Relaxed structures: Fm-3m Al(111) on P63/mmc Li3P(10-10)

9 cells of Al(111) on 2 of Li3P(10-10), with [1-10] along [1-210]; the film is strained by +3.1% and +0.1% in the plane and −1.0% along its normal. The learned potential PET-MAD placed the film on the substrate, for up to three pairs of terminations. DFT then relaxed up to 6 Å on each side of the interface, with the rest of the substrate held and the rest of the film rigid, and the same atoms of each slab alone.

The interface (Al54Li84P28), relaxed in r2SCAN+rVV10:
166
Lattice="-8.4421 0 0 -4.221 -7.5338 0 0 0 51.84" pbc="T T F"
Li -6.325 -1.885 6.636
Li -2.104 -1.885 6.636
P -8.437 -1.886 7.848
P -4.216 -1.886 7.848
Li -8.44 -6.976 7.905
Li -4.219 -6.976 7.905
Li -8.445 -4.331 7.905
Li -4.224 -4.331 7.905
P -10.551 -5.652 8.907
P -6.33 -5.652 8.907
Li -6.334 -3.126 9.04
Li -2.113 -3.126 9.04
Li -6.329 -0.644 9.044
Li -2.108 -0.644 9.044
Li -8.441 -5.656 10.215
Li -4.22 -5.656 10.215
Li -8.441 -1.889 10.263
Li -4.219 -1.889 10.263
Li -10.555 -6.899 11.448
Li -6.334 -6.899 11.448
Li -10.553 -4.402 11.447
Li -6.332 -4.402 11.447
P -6.33 -1.883 11.47
P -2.109 -1.883 11.47
P -8.442 -5.65 12.661
P -4.221 -5.65 12.661
Li -8.442 -3.135 12.661
Li -4.221 -3.135 12.661
Li -8.442 -0.632 12.661
Li -4.221 -0.632 12.661
Li -10.553 -5.65 13.879
Li -6.332 -5.65 13.879
Li -6.332 -1.883 13.879
Li -2.111 -1.883 13.879
Li -8.442 -6.902 15.098
Li -4.221 -6.902 15.098
Li -8.442 -4.399 15.098
Li -4.221 -4.399 15.098
P -8.442 -1.883 15.098
P -4.221 -1.883 15.098
P -10.553 -5.65 16.316
P -6.332 -5.65 16.316
Li -6.332 -3.135 16.316
Li -2.111 -3.135 16.316
Li -6.332 -0.632 16.316
Li -2.111 -0.632 16.316
Li -8.442 -5.65 17.535
Li -4.221 -5.65 17.535
Li -8.442 -1.883 17.535
Li -4.221 -1.883 17.535
Li -10.553 -6.902 18.753
Li -6.332 -6.902 18.753
Li -10.553 -4.399 18.753
Li -6.332 -4.399 18.753
P -6.332 -1.883 18.753
P -2.111 -1.883 18.753
P -8.442 -5.65 19.972
P -4.221 -5.65 19.972
Li -8.442 -3.135 19.972
Li -4.221 -3.135 19.972
Li -8.442 -0.632 19.972
Li -4.221 -0.632 19.972
Li -10.553 -5.65 21.19
Li -6.332 -5.65 21.19
Li -6.332 -1.883 21.19
Li -2.111 -1.883 21.19
Li -8.442 -6.902 22.409
Li -4.221 -6.902 22.409
Li -8.442 -4.399 22.409
Li -4.221 -4.399 22.409
P -8.442 -1.883 22.409
P -4.221 -1.883 22.409
P -10.553 -5.65 23.627
P -6.332 -5.65 23.627
Li -6.332 -3.135 23.627
Li -2.111 -3.135 23.627
Li -6.332 -0.632 23.627
Li -2.111 -0.632 23.627
Li -8.442 -5.65 24.846
Li -4.221 -5.65 24.846
Li -8.442 -1.883 24.846
Li -4.221 -1.883 24.846
Li -10.553 -6.902 26.064
Li -6.332 -6.902 26.064
Li -10.553 -4.399 26.064
Li -6.332 -4.399 26.064
P -6.332 -1.883 26.064
P -2.111 -1.883 26.064
P -8.425 -5.662 27.241
P -4.209 -5.636 27.242
Li -4.216 -3.153 27.171
Li -4.21 -0.611 27.176
Li -8.453 -3.109 27.302
Li -8.459 -0.655 27.303
Li -10.534 -5.711 28.414
Li -6.316 -5.584 28.427
Li -6.307 -1.869 28.585
Li -2.153 -1.887 28.665
Li -4.218 -6.909 29.599
Li -8.455 -4.381 29.604
Li -8.428 -6.961 29.668
Li -4.191 -4.332 29.66
P -8.45 -1.877 29.733
P -4.236 -1.881 30.058
P -10.463 -5.744 30.763
P -6.242 -5.537 30.785
Li -6.514 -3.116 30.983
Li -6.533 -0.618 31.006
Li -1.92 -3.25 31.246
Li -1.907 -0.501 31.248
Li -8.341 -5.704 31.863
Li -4.094 -5.592 31.853
Al -4.377 -1.859 32.58
Al -6.153 -4.735 33.337
Al -10.379 -6.571 33.408
Al -7.064 -1.906 33.734
Al -1.829 -1.839 33.89
Al -7.644 -7.077 33.965
Al -4.596 -7.066 33.961
Al -8.85 -4.201 33.968
Al -3.388 -4.186 33.959
Al -6.093 -5.981 36.133
Al -6.059 -0.949 36.098
Al -11.703 -6.002 36.183
Al -8.933 -5.983 36.17
Al -10.303 -3.459 36.2
Al -7.444 -3.455 36.165
Al -4.715 -3.469 36.179
Al -8.859 -0.997 36.224
Al -3.279 -1.006 36.203
Al -10.345 -5.157 38.471
Al -7.531 -5.157 38.471
Al -4.717 -5.157 38.471
Al -8.938 -2.646 38.471
Al -6.124 -2.646 38.471
Al -3.31 -2.646 38.471
Al -7.531 -0.135 38.471
Al -4.717 -0.135 38.471
Al -1.903 -0.135 38.471
Al -10.345 -6.831 40.745
Al -7.531 -6.831 40.745
Al -4.717 -6.831 40.745
Al -8.938 -4.32 40.745
Al -6.124 -4.32 40.745
Al -3.31 -4.32 40.745
Al -7.531 -1.809 40.745
Al -4.717 -1.809 40.745
Al -1.903 -1.809 40.745
Al -11.749 -5.975 43.013
Al -8.935 -5.975 43.013
Al -6.121 -5.975 43.013
Al -10.342 -3.464 43.013
Al -7.528 -3.464 43.013
Al -4.714 -3.464 43.013
Al -8.935 -0.953 43.013
Al -6.121 -0.953 43.013
Al -3.307 -0.953 43.013
Al -10.343 -5.125 45.31
Al -7.529 -5.125 45.31
Al -4.715 -5.125 45.31
Al -8.936 -2.614 45.31
Al -6.122 -2.614 45.31
Al -3.308 -2.614 45.31
Al -7.529 -0.102 45.31
Al -4.715 -0.102 45.31
Al -1.9 -0.102 45.31

The strained slab of Fm-3m Al(111) alone (Al54), relaxed in r2SCAN+rVV10:
54
Lattice="-8.4421 0 0 -4.221 -7.5338 0 0 0 25.6" pbc="T T F"
Al -10.235 -6.834 7.018
Al -7.421 -6.834 7.018
Al -4.607 -6.834 7.018
Al -8.828 -4.323 7.018
Al -6.014 -4.323 7.018
Al -3.2 -4.323 7.018
Al -7.421 -1.812 7.018
Al -4.607 -1.812 7.018
Al -1.793 -1.812 7.018
Al -11.659 -5.98 9.358
Al -8.845 -5.98 9.358
Al -6.031 -5.98 9.358
Al -10.252 -3.469 9.358
Al -7.438 -3.469 9.358
Al -4.624 -3.469 9.358
Al -8.845 -0.957 9.358
Al -6.031 -0.957 9.358
Al -3.217 -0.957 9.358
Al -10.278 -5.131 11.663
Al -7.464 -5.131 11.663
Al -4.65 -5.131 11.663
Al -8.871 -2.62 11.663
Al -6.057 -2.62 11.663
Al -3.243 -2.62 11.663
Al -7.464 -0.109 11.663
Al -4.65 -0.109 11.663
Al -1.836 -0.109 11.663
Al -10.278 -6.806 13.936
Al -7.464 -6.806 13.936
Al -4.65 -6.806 13.936
Al -8.871 -4.294 13.936
Al -6.057 -4.294 13.936
Al -3.243 -4.294 13.936
Al -7.464 -1.783 13.936
Al -4.65 -1.783 13.936
Al -1.836 -1.783 13.936
Al -11.682 -5.949 16.204
Al -8.868 -5.949 16.204
Al -6.054 -5.949 16.204
Al -10.275 -3.438 16.204
Al -7.461 -3.438 16.204
Al -4.647 -3.438 16.204
Al -8.868 -0.927 16.204
Al -6.054 -0.927 16.204
Al -3.24 -0.927 16.204
Al -10.275 -5.099 18.502
Al -7.461 -5.099 18.502
Al -4.647 -5.099 18.502
Al -8.868 -2.588 18.502
Al -6.054 -2.588 18.502
Al -3.24 -2.588 18.502
Al -7.461 -0.076 18.502
Al -4.647 -0.076 18.502
Al -1.833 -0.076 18.502
